Relaxed crystal structures

MnCo3Al4 (P4/mmm), relaxed in r2SCAN:
{"group": "P4/mmm", "cell": {"a": 5.735, "c": 2.916}, "sites": [["Mn", "1a", 0, 0, 0], ["Co", "1c", 0.5, 0.5, 0], ["Co", "2f", 0, 0.5, 0], ["Al", "4k", 0.2605, 0.2605, 0.5]]}

MnCoAl (Cmcm), relaxed in r2SCAN:
{"group": "Cmcm", "cell": {"a": 3.013, "b": 12.245, "c": 3.998}, "sites": [["Mn", "4c", 0, 0.2453, 0.25], ["Co", "4c", 0, 0.5856, 0.25], ["Al", "4c", 0, 0.9235, 0.25]]}

Mn2Co2Al3 (I4/mmm), relaxed in r2SCAN:
{"group": "I4/mmm", "cell": {"a": 2.786, "c": 22.161}, "sites": [["Al", "2a", 0, 0, 0], ["Al", "4e", 0, 0, 0.13], ["Co", "4e", 0, 0, 0.4352], ["Mn", "4e", 0, 0, 0.2911]]}

Mn4Co4BeAl5 (Cmmm), relaxed in r2SCAN:
{"group": "Cmmm", "cell": {"a": 3.913, "b": 21.993, "c": 3.913}, "sites": [["Be", "2a", 0, 0, 0], ["Al", "2c", 0.5, 0, 0.5], ["Co", "4i", 0, 0.4386, 0], ["Co", "4j", 0, 0.0614, 0.5], ["Al", "4i", 0, 0.1254, 0], ["Al", "4j", 0, 0.373, 0.5], ["Mn", "4i", 0, 0.2909, 0], ["Mn", "4j", 0, 0.2091, 0.5]]}

Mn3Co2Al3 (P4/mmm), relaxed in r2SCAN:
{"group": "P4/mmm", "cell": {"a": 2.806, "c": 12.659}, "sites": [["Al", "1a", 0, 0, 0], ["Co", "2h", 0.5, 0.5, 0.1126], ["Al", "2g", 0, 0, 0.225], ["Mn", "2h", 0.5, 0.5, 0.3592], ["Mn", "1b", 0, 0, 0.5]]}

MnFeCo2Al3 (I4mm), relaxed in r2SCAN:
{"group": "I4mm", "cell": {"a": 2.802, "c": 21.142}, "sites": [["Al", "2a", 0, 0, 0], ["Al", "2a", 0, 0, 0.1379], ["Al", "2a", 0, 0, 0.8624], ["Co", "2a", 0, 0, 0.4306], ["Co", "2a", 0, 0, 0.5686], ["Mn", "2a", 0, 0, 0.2794], ["Fe", "2a", 0, 0, 0.7117]]}

FeCoAl2 (Imma), relaxed in r2SCAN:
{"group": "Imma", "cell": {"a": 4.052, "b": 2.915, "c": 16.333}, "sites": [["Fe", "4e", 0, 0.25, 0.0577], ["Co", "4e", 0, 0.25, 0.3097], ["Al", "4e", 0, 0.25, 0.5711], ["Al", "4e", 0, 0.25, 0.8112]]}

MnCoAl2 (Imma), relaxed in r2SCAN:
{"group": "Imma", "cell": {"a": 4.072, "b": 3.046, "c": 16.47}, "sites": [["Mn", "4e", 0, 0.25, 0.0647], ["Co", "4e", 0, 0.25, 0.3111], ["Al", "4e", 0, 0.25, 0.5703], ["Al", "4e", 0, 0.25, 0.8064]]}

MnFeCo2Al4 (Imm2), relaxed in r2SCAN:
{"group": "Imm2", "cell": {"a": 4.07, "b": 2.979, "c": 16.296}, "sites": [["Mn", "2a", 0, 0, 0.063], ["Fe", "2b", 0, 0.5, 0.9414], ["Co", "2a", 0, 0, 0.3136], ["Co", "2b", 0, 0.5, 0.6937], ["Al", "2a", 0, 0, 0.574], ["Al", "2b", 0, 0.5, 0.4338], ["Al", "2a", 0, 0, 0.8147], ["Al", "2b", 0, 0.5, 0.1953]]}
